Relaxed crystal structures

CuGa3As2Te2 (C2), relaxed in r2SCAN+rVV10:
{"group": "I2", "cell": {"a": 5.842, "b": 5.832, "c": 11.625, "beta": 89.4}, "sites": [["Cu", "2a", 0, 0.028, 0], ["Ga", "2b", 0.5, 0.4614, 0], ["Ga", "4c", 0.0399, 0.509, 0.2498], ["As", "4c", 0.2368, 0.2448, 0.1203], ["Te", "4c", 0.7508, 0.7571, 0.1216]]}
